Relaxed crystal structures

ScTa3N6 (F-43m), relaxed in r2SCAN:
{"group": "F-43m", "cell": {"a": 9.835}, "sites": [["Sc", "4a", 0, 0, 0], ["Sc", "4b", 0.5, 0.5, 0.5], ["Ta", "24g", 0.0129, 0.25, 0.25], ["N", "16e", 0.1163, 0.1163, 0.1163], ["N", "16e", 0.3745, 0.3745, 0.3745], ["N", "16e", 0.6499, 0.6499, 0.6499]]}

ScTa3N6 (R3), relaxed in r2SCAN:
{"group": "R3", "cell": {"a": 5.313, "c": 14.361}, "sites": [["Sc", "3a", 0, 0, 0.146], ["Ta", "3a", 0, 0, 0.3637], ["Ta", "3a", 0, 0, 0.6497], ["Ta", "3a", 0, 0, 0.862], ["N", "9b", 0.3168, 0.0032, 0.2582], ["N", "9b", 0.7213, 0.0316, 0.7569]]}

ScTa3N6 (Pmc21), relaxed in r2SCAN:
{"group": "Pmc2_1", "cell": {"a": 3.042, "b": 8.163, "c": 8.197}, "sites": [["Sc", "2a", 0, 0.2533, 0.3], ["Ta", "2a", 0, 0.0661, 0.9791], ["Ta", "2b", 0.5, 0.4354, 0.0049], ["Ta", "2b", 0.5, 0.254, 0.6787], ["N", "2a", 0, 0.6193, 0.0321], ["N", "2a", 0, 0.3071, 0.8703], ["N", "2a", 0, 0.9335, 0.2184], ["N", "2b", 0.5, 0.8846, 0.9505], ["N", "2b", 0.5, 0.1925, 0.1], ["N", "2b", 0.5, 0.5395, 0.7473]]}

ScTa3N6 (P21/c), relaxed in r2SCAN:
{"group": "P2_1/c", "cell": {"a": 6.093, "b": 8.146, "c": 8.182, "beta": 90.24}, "sites": [["Sc", "4e", 0.1251, 0.5039, 0.3133], ["Ta", "4e", 0.6266, 0.4976, 0.3079], ["Ta", "4e", 0.1253, 0.3139, 0.9915], ["Ta", "4e", 0.6258, 0.3162, 0.9834], ["N", "4e", 0.1289, 0.8629, 0.0488], ["N", "4e", 0.6193, 0.8715, 0.0374], ["N", "4e", 0.129, 0.5583, 0.8883], ["N", "4e", 0.6172, 0.5579, 0.8817], ["N", "4e", 0.1404, 0.19, 0.2333], ["N", "4e", 0.617, 0.1985, 0.2357]]}

ScTa3N6 (C2), relaxed in r2SCAN:
{"group": "C2", "cell": {"a": 5.766, "b": 8.746, "c": 5.405, "beta": 113.74}, "sites": [["Sc", "2a", 0, 0.325, 0], ["Ta", "2a", 0, 0.6994, 0], ["Ta", "2b", 0, 0.5069, 0.5], ["Ta", "2b", 0, 0.876, 0.5], ["N", "4c", 0.2372, 0.8552, 0.2592], ["N", "4c", 0.3114, 0.1953, 0.2461], ["N", "4c", 0.2079, 0.5091, 0.2653]]}

ScTa3N6 (Cm), relaxed in r2SCAN:
{"group": "Cm", "cell": {"a": 11.329, "b": 3.634, "c": 7.448, "beta": 118.09}, "sites": [["Ta", "2a", 0.25, 0, 0.79], ["Sc", "2a", 0.4324, 0.5, 0.6092], ["Ta", "2a", 0.5384, 0, 0.3542], ["Ta", "2a", 0.7305, 0.5, 0.1824], ["N", "2a", 0.877, 0.5, 0.0946], ["N", "2a", 0.1161, 0, 0.8778], ["N", "2a", 0.2973, 0.5, 0.7326], ["N", "2a", 0.3993, 0, 0.463], ["N", "2a", 0.5902, 0.5, 0.4745], ["N", "2a", 0.6741, 0, 0.234]]}

ScTaON2 (C2/m), relaxed in r2SCAN:
{"group": "C2/m", "cell": {"a": 10.411, "b": 4.138, "c": 6.311, "beta": 113.17}, "sites": [["Sc", "4i", 0.1787, 0, 0.1053], ["Ta", "4i", 0.4824, 0, 0.7359], ["O", "4i", 0.3673, 0, 0.3921], ["N", "4i", 0.0288, 0, 0.2459], ["N", "4i", 0.3541, 0, 0.9434]]}

ScTa3N6 (Ibca), relaxed in r2SCAN:
{"group": "Ibca", "cell": {"a": 9.809, "b": 9.775, "c": 9.806}, "sites": [["Ta", "8b", 0.25, 0.25, 0.25], ["Sc", "8c", 0.9628, 0, 0.25], ["Ta", "8d", 0.25, 0.9588, 0], ["Ta", "8e", 0, 0.25, 0.96], ["N", "16f", 0.3885, 0.1664, 0.386], ["N", "16f", 0.3766, 0.3901, 0.1524], ["N", "16f", 0.1573, 0.3809, 0.3946]]}

ScTa3N6 (Pmn21), relaxed in r2SCAN:
{"group": "Pmn2_1", "cell": {"a": 7.756, "b": 5.561, "c": 5.201}, "sites": [["Sc", "2a", 0, 0.1809, 0], ["Ta", "2a", 0, 0.6959, 0.4604], ["Ta", "4b", 0.2452, 0.2579, 0.4859], ["N", "2a", 0, 0.3182, 0.6144], ["N", "2a", 0, 0.8058, 0.819], ["N", "4b", 0.1702, 0.4508, 0.1795], ["N", "4b", 0.1765, 0.9264, 0.3159]]}

ScTa3N6 (P6322), relaxed in r2SCAN:
{"group": "P6_322", "cell": {"a": 5.204, "c": 10.802}, "sites": [["Sc", "2c", "1/3", "2/3", 0.25], ["Ta", "2a", 0, 0, 0], ["Ta", "4f", "1/3", "2/3", 0.9596], ["N", "12i", 0.3221, -0.0236, 0.1111]]}

ScTa3N6 (Ia-3), relaxed in r2SCAN+rVV10:
{"group": "Ia-3", "cell": {"a": 9.769}, "sites": [["Sc", "8b", 0.25, 0.25, 0.25], ["Ta", "24d", 0.9672, 0, 0.25], ["N", "48e", 0.3996, 0.1488, 0.3799]]}
